Relaxed structures from a DFT study of one Pd atom on free-standing monolayer h-BN with a 21.8° tilt boundary of pentagons and heptagons, with B-B bonds

They can include metastable forms and reference structures, such as a clean host or a free molecule. Learned potentials proposed many of the starting structures, and made any amorphous part.

A slab (B48N48Pd), relaxed in r2SCAN+rVV10:
97
Lattice="13.252 0 0 0 19.331 0 0 0 14" pbc="T T F"
N 3.402 9.668 5.074
N 10.028 9.669 5.07
B 4.264 8.56 5.199
B 10.89 8.56 5.188
N 5.637 8.952 5.25
N 12.264 8.952 5.242
B 4.265 10.774 5.209
B 10.891 10.773 5.214
B 2.007 9.667 5.335
B 8.633 9.666 5.334
N 5.638 10.381 5.256
N 12.264 10.381 5.258
N 3.772 7.27 5.424
N 10.398 7.27 5.411
N 3.774 12.062 5.446
B 0.028 7.982 5.471
B 6.654 7.982 5.473
N 1.438 8.304 5.485
N 8.064 8.304 5.48
N 1.44 11.028 5.499
N 8.065 11.026 5.505
B 0.029 11.347 5.496
B 6.655 11.348 5.496
N 10.399 12.059 5.463
B 2.346 7.143 5.574
B 8.973 7.143 5.565
B 2.349 12.188 5.596
B 8.974 12.185 5.613
B 4.746 6.259 5.698
B 11.373 6.26 5.69
N 6.159 6.606 5.665
N 12.786 6.605 5.662
N 6.162 12.723 5.7
N 12.787 12.721 5.706
B 4.75 13.07 5.729
B 11.374 13.066 5.749
N 8.502 5.809 5.847
B 0.465 5.53 5.911
B 7.09 5.532 5.908
N 1.877 5.808 5.855
N 1.88 13.523 5.886
N 8.505 13.516 5.913
N 4.265 4.944 6.022
N 10.892 4.946 6.017
B 0.467 13.794 5.953
B 7.093 13.795 5.96
B 2.829 4.74 6.095
B 9.456 4.744 6.088
N 4.27 14.385 6.055
N 10.893 14.377 6.091
B 2.836 14.589 6.126
N 6.621 4.192 6.202
N 13.248 4.19 6.206
B 9.458 14.58 6.165
B 5.215 3.88 6.268
B 11.842 3.884 6.268
N 6.625 15.135 6.254
N 13.25 15.133 6.253
B 11.842 15.442 6.337
B 5.22 15.45 6.304
N 8.976 3.438 6.446
B 0.929 3.135 6.502
B 7.555 3.139 6.493
N 2.35 3.433 6.452
N 2.36 15.897 6.484
N 8.978 15.884 6.53
B 0.943 16.176 6.533
N 4.752 2.544 6.578
N 11.377 2.55 6.579
B 7.558 16.186 6.557
N 4.758 16.788 6.605
B 3.325 2.411 6.748
B 9.949 2.418 6.743
N 11.375 16.77 6.663
B 5.662 1.404 6.774
B 12.285 1.41 6.778
N 0.445 1.788 6.817
N 7.071 1.79 6.801
B 3.333 16.923 6.793
B 9.951 16.907 6.823
N 0.458 17.541 6.814
N 7.076 17.539 6.848
B 5.668 17.927 6.799
N 5.119 0.001 6.93
N 11.728 0.015 6.923
B 12.28 17.924 6.875
B 8.066 0.833 7.14
B 10.293 0.008 7.161
B 1.444 0.829 7.16
N 2.844 1.174 7.208
N 9.462 1.182 7.197
N 9.467 18.158 7.248
B 8.069 18.504 7.17
B 3.68 19.328 7.178
N 2.861 18.149 7.28
B 1.446 18.504 7.261
Pd 0.132 17.827 8.93

A slab (B48N48Pd), relaxed in r2SCAN+rVV10:
97
Lattice="13.252 0 0 0 19.331 0 0 0 14" pbc="T T F"
N 3.405 9.663 5.051
N 10.031 9.663 5.051
B 4.269 8.557 5.182
B 10.894 8.557 5.184
N 5.642 8.949 5.231
N 12.267 8.949 5.233
N 5.642 10.378 5.231
N 12.267 10.378 5.233
B 4.269 10.77 5.182
B 10.894 10.77 5.183
B 2.012 9.664 5.317
B 8.637 9.664 5.316
N 3.777 7.269 5.418
N 10.402 7.269 5.423
N 3.777 12.058 5.418
N 10.402 12.058 5.421
B 0.033 7.982 5.469
B 6.659 7.981 5.467
N 1.443 8.303 5.475
N 8.069 8.303 5.477
N 1.443 11.023 5.478
N 8.069 11.024 5.475
B 0.033 11.345 5.471
B 6.659 11.346 5.465
B 2.352 7.143 5.57
B 8.977 7.143 5.575
B 2.351 12.183 5.574
B 8.977 12.185 5.572
B 4.753 6.261 5.7
B 11.377 6.263 5.709
N 6.165 6.606 5.668
N 12.79 6.608 5.673
N 6.165 12.721 5.665
N 12.79 12.718 5.677
B 4.752 13.066 5.699
B 11.377 13.064 5.71
B 0.47 5.535 5.924
B 7.095 5.533 5.924
N 1.882 5.81 5.861
N 8.507 5.81 5.869
N 1.882 13.515 5.869
N 8.507 13.518 5.862
B 0.47 13.79 5.934
B 7.095 13.795 5.917
N 4.272 4.947 6.03
N 10.895 4.951 6.047
N 4.272 14.379 6.032
N 10.895 14.376 6.046
B 2.837 4.746 6.102
B 9.46 4.745 6.119
B 2.837 14.58 6.111
B 9.46 14.583 6.11
N 0.001 4.197 6.226
N 6.627 4.194 6.222
N 0.001 15.126 6.242
N 6.626 15.135 6.212
B 5.222 3.883 6.279
B 11.846 3.891 6.298
B 5.222 15.444 6.277
B 11.846 15.436 6.307
B 0.939 3.145 6.511
B 7.559 3.141 6.522
N 2.359 3.439 6.461
N 8.98 3.439 6.483
N 2.36 15.884 6.477
N 8.979 15.89 6.466
B 0.94 16.178 6.529
B 7.559 16.19 6.505
N 4.758 2.545 6.582
N 11.379 2.558 6.615
N 4.758 16.781 6.585
N 11.379 16.765 6.627
B 3.331 2.415 6.749
B 5.669 1.404 6.774
B 12.299 1.433 6.801
N 0.459 1.798 6.812
N 7.076 1.791 6.82
B 9.951 2.418 6.793
B 3.332 16.91 6.762
B 9.951 16.909 6.775
N 0.463 17.524 6.834
N 7.075 17.54 6.805
B 5.668 17.923 6.771
N 5.119 -0.002 6.909
N 11.747 0.009 6.886
B 12.298 17.895 6.855
B 1.449 0.829 7.142
B 8.07 18.502 7.144
B 3.68 19.328 7.142
B 8.071 0.83 7.162
N 2.847 1.173 7.195
N 9.463 18.15 7.22
N 2.851 18.151 7.211
B 1.451 18.494 7.156
B 10.302 0.001 7.252
N 9.466 1.185 7.26
Pd 11.951 19.078 8.949

A slab (B48N48Pd), relaxed in r2SCAN+rVV10:
97
Lattice="13.252 0 0 0 19.331 0 0 0 14" pbc="T T F"
N 3.396 9.665 4.953
N 10.021 9.665 4.958
B 4.258 8.558 5.072
B 10.884 8.558 5.073
N 5.63 8.951 5.123
N 12.257 8.95 5.117
N 5.63 10.38 5.122
N 12.257 10.381 5.116
B 4.258 10.773 5.07
B 10.884 10.773 5.072
B 1.998 9.665 5.183
B 8.624 9.665 5.197
N 3.766 7.263 5.27
N 10.392 7.265 5.281
B 0.022 7.974 5.315
B 6.647 7.977 5.33
N 1.432 8.296 5.32
N 8.057 8.3 5.34
N 1.432 11.035 5.319
N 8.057 11.031 5.338
B 0.022 11.357 5.313
B 6.647 11.354 5.328
N 3.766 12.068 5.267
N 10.392 12.066 5.278
B 2.34 7.131 5.397
B 8.966 7.137 5.422
B 2.34 12.2 5.394
B 8.966 12.194 5.419
B 4.741 6.247 5.52
B 11.368 6.248 5.527
N 6.153 6.597 5.501
N 12.781 6.592 5.486
N 6.153 12.735 5.497
N 12.781 12.74 5.482
B 4.741 13.085 5.516
B 11.368 13.083 5.523
N 1.871 5.785 5.641
N 1.871 13.546 5.638
B 0.46 5.507 5.696
B 7.083 5.518 5.734
N 8.496 5.798 5.685
N 8.496 13.534 5.681
B 0.46 13.824 5.692
B 7.083 13.813 5.73
N 4.259 4.922 5.808
N 10.887 4.928 5.835
N 4.259 14.409 5.804
N 10.887 14.403 5.831
B 2.824 4.714 5.871
B 9.45 4.729 5.914
B 2.824 14.618 5.867
B 9.45 14.602 5.91
N 6.613 4.173 6.009
N 13.245 4.159 5.967
N 6.613 15.158 6.006
N 13.245 15.173 5.963
B 5.207 3.857 6.055
B 11.838 3.862 6.069
B 5.207 15.474 6.051
B 11.838 15.47 6.065
N 2.348 3.402 6.226
N 2.348 15.929 6.223
B 0.929 3.108 6.277
B 7.548 3.124 6.313
N 8.971 3.422 6.269
N 8.971 15.909 6.266
B 0.929 16.223 6.274
B 7.548 16.207 6.31
N 4.74 2.519 6.359
N 11.375 2.532 6.406
N 4.74 16.812 6.356
N 11.375 16.799 6.403
B 5.651 1.391 6.589
B 12.287 1.401 6.647
N 7.063 1.778 6.63
B 3.317 2.386 6.56
B 9.946 2.406 6.58
B 3.317 16.945 6.558
B 9.946 16.925 6.577
N 7.063 17.553 6.629
B 5.651 17.94 6.588
B 12.288 17.93 6.646
N 0.45 1.784 6.691
N 0.45 17.547 6.689
N 5.092 0 6.76
N 11.73 0 6.781
B 10.289 0 7.003
B 8.06 0.829 6.986
B 8.06 18.502 6.985
B 3.656 0 7.073
N 9.459 1.178 7.055
N 9.459 18.153 7.054
N 2.846 1.191 7.151
N 2.846 18.139 7.15
B 1.429 0.992 7.388
B 1.429 18.338 7.387
Pd 0.809 -0.001 9.047

A slab (B48N48Pd), relaxed in r2SCAN+rVV10:
97
Lattice="13.252 0 0 0 19.331 0 0 0 14" pbc="T T F"
Pd 12.016 19.31 5.826
N 3.403 9.671 5.978
N 10.028 9.671 5.969
B 4.266 8.562 6.094
B 10.891 8.563 6.088
N 5.639 8.954 6.149
N 12.265 8.954 6.142
B 4.266 10.775 6.129
B 10.891 10.775 6.121
B 2.009 9.668 6.245
B 8.635 9.668 6.242
N 5.639 10.383 6.17
N 12.265 10.383 6.162
N 3.774 7.271 6.317
N 10.399 7.273 6.315
B 0.03 7.985 6.375
B 6.656 7.985 6.377
N 1.44 8.306 6.387
N 8.066 8.306 6.388
N 1.44 11.026 6.423
N 8.066 11.026 6.422
B 0.03 11.347 6.418
B 6.656 11.347 6.42
N 3.774 12.059 6.387
N 10.399 12.059 6.381
B 2.349 7.145 6.474
B 8.975 7.146 6.474
B 2.349 12.184 6.539
B 8.974 12.184 6.536
B 4.749 6.263 6.599
B 11.374 6.266 6.601
N 6.162 6.608 6.568
N 12.787 6.609 6.568
N 6.162 12.719 6.64
N 12.788 12.718 6.64
B 4.75 13.064 6.679
B 11.375 13.062 6.68
B 0.467 5.537 6.823
B 7.093 5.536 6.822
N 1.88 5.813 6.763
N 8.504 5.813 6.764
N 1.88 13.513 6.846
N 8.505 13.513 6.845
N 4.269 4.949 6.931
N 10.892 4.955 6.939
B 0.467 13.789 6.905
B 7.093 13.79 6.902
B 2.834 4.748 7.009
B 9.457 4.749 7.013
N 4.269 14.375 7.021
N 10.892 14.37 7.027
N -0.001 4.199 7.126
N 6.624 4.196 7.122
B 2.834 14.576 7.098
B 9.457 14.576 7.099
B 5.219 3.886 7.185
B 11.843 3.894 7.193
N -0.001 15.126 7.21
N 6.624 15.129 7.204
B 5.219 15.44 7.265
B 11.843 15.432 7.274
B 7.557 3.145 7.423
B 0.936 3.15 7.433
N 2.357 3.446 7.38
N 8.977 3.445 7.382
N 4.756 2.55 7.498
N 11.375 2.564 7.508
N 2.357 15.881 7.462
N 8.977 15.882 7.462
B 0.937 16.178 7.507
B 7.557 16.183 7.495
N 4.756 16.779 7.562
N 11.375 16.765 7.573
B 5.664 1.409 7.697
B 12.299 1.419 7.656
N 7.073 1.795 7.729
B 3.329 2.421 7.671
B 9.952 2.427 7.683
B 3.329 16.911 7.735
B 9.952 16.906 7.746
B 5.664 17.925 7.733
B 12.299 17.913 7.694
N 5.117 0.003 7.848
N 0.459 1.808 7.752
N 0.459 17.526 7.801
N 7.073 17.539 7.776
N 11.739 0.003 7.928
B 3.677 0.005 8.08
B 10.28 0.005 8.103
B 1.447 0.838 8.074
B 8.065 0.836 8.072
N 2.847 1.182 8.123
N 9.463 1.187 8.138
B 1.447 18.503 8.099
B 8.065 18.505 8.096
N 2.848 18.16 8.159
N 9.463 18.155 8.174

A slab (B48N48Pd), relaxed in r2SCAN+rVV10:
97
Lattice="13.252 0 0 0 19.331 0 0 0 14" pbc="T T F"
N 3.384 9.667 5.92
N 10.009 9.667 5.917
Pd 0.82 0.013 5.994
B 4.246 8.559 6.046
B 10.872 8.559 6.041
B 10.872 10.773 6.05
N 5.619 8.952 6.096
N 12.245 8.951 6.09
N 5.619 10.38 6.101
N 12.245 10.381 6.095
B 4.246 10.773 6.054
B 1.989 9.666 6.177
B 8.615 9.666 6.179
N 3.755 7.269 6.271
N 10.38 7.269 6.266
B 0.011 7.982 6.316
B 6.636 7.982 6.322
N 1.42 8.303 6.327
N 8.047 8.304 6.33
N 1.42 11.028 6.336
N 8.046 11.027 6.339
B 0.011 11.349 6.327
B 6.636 11.349 6.333
N 3.754 12.062 6.287
N 10.38 12.061 6.284
B 2.329 7.142 6.419
B 8.955 7.143 6.418
B 2.329 12.189 6.433
B 8.955 12.188 6.434
B 4.73 6.259 6.548
B 11.355 6.259 6.539
N 6.142 6.606 6.515
N 12.768 6.605 6.507
N 6.142 12.724 6.532
N 12.768 12.725 6.525
B 4.729 13.071 6.566
B 11.355 13.071 6.559
N 1.859 5.806 6.699
N 8.486 5.808 6.7
N 1.859 13.523 6.718
N 8.485 13.522 6.721
B 0.447 5.531 6.753
B 7.073 5.532 6.761
B 0.447 13.799 6.772
B 7.073 13.798 6.78
B 2.814 4.741 6.946
B 9.438 4.741 6.939
N 4.249 4.944 6.873
N 10.874 4.943 6.863
N 4.249 14.386 6.892
N 10.874 14.386 6.885
N 13.23 4.189 7.044
B 2.813 14.589 6.963
B 9.438 14.588 6.961
B 5.199 3.881 7.121
B 11.824 3.879 7.109
N 6.605 4.192 7.055
N 6.605 15.138 7.074
N 13.23 15.141 7.062
B 5.199 15.45 7.137
B 11.824 15.45 7.129
B 0.916 3.143 7.346
B 7.538 3.139 7.349
N 2.336 3.435 7.309
N 8.959 3.435 7.3
N 2.335 15.896 7.322
N 8.959 15.894 7.32
N 4.737 2.545 7.43
N 11.357 2.543 7.421
B 0.915 16.188 7.359
B 7.538 16.192 7.366
N 4.737 16.787 7.441
N 11.357 16.787 7.437
B 5.647 1.404 7.623
B 12.263 1.404 7.625
B 3.311 2.412 7.612
B 9.931 2.414 7.6
B 3.311 16.921 7.619
B 9.93 16.917 7.616
B 5.646 17.928 7.63
B 12.263 17.928 7.633
N 0.426 1.795 7.67
N 7.056 1.79 7.655
N 0.426 17.538 7.675
N 7.056 17.542 7.666
N 5.102 0.001 7.768
N 11.712 0.001 7.806
B 3.662 0.002 8.017
B 10.274 0.001 8.026
B 1.429 0.824 8.027
B 8.048 0.832 7.997
B 1.428 18.511 8.027
B 8.048 18.502 8.003
N 2.836 1.181 8.083
N 9.446 1.18 8.065
N 2.836 18.155 8.082
N 9.446 18.153 8.075
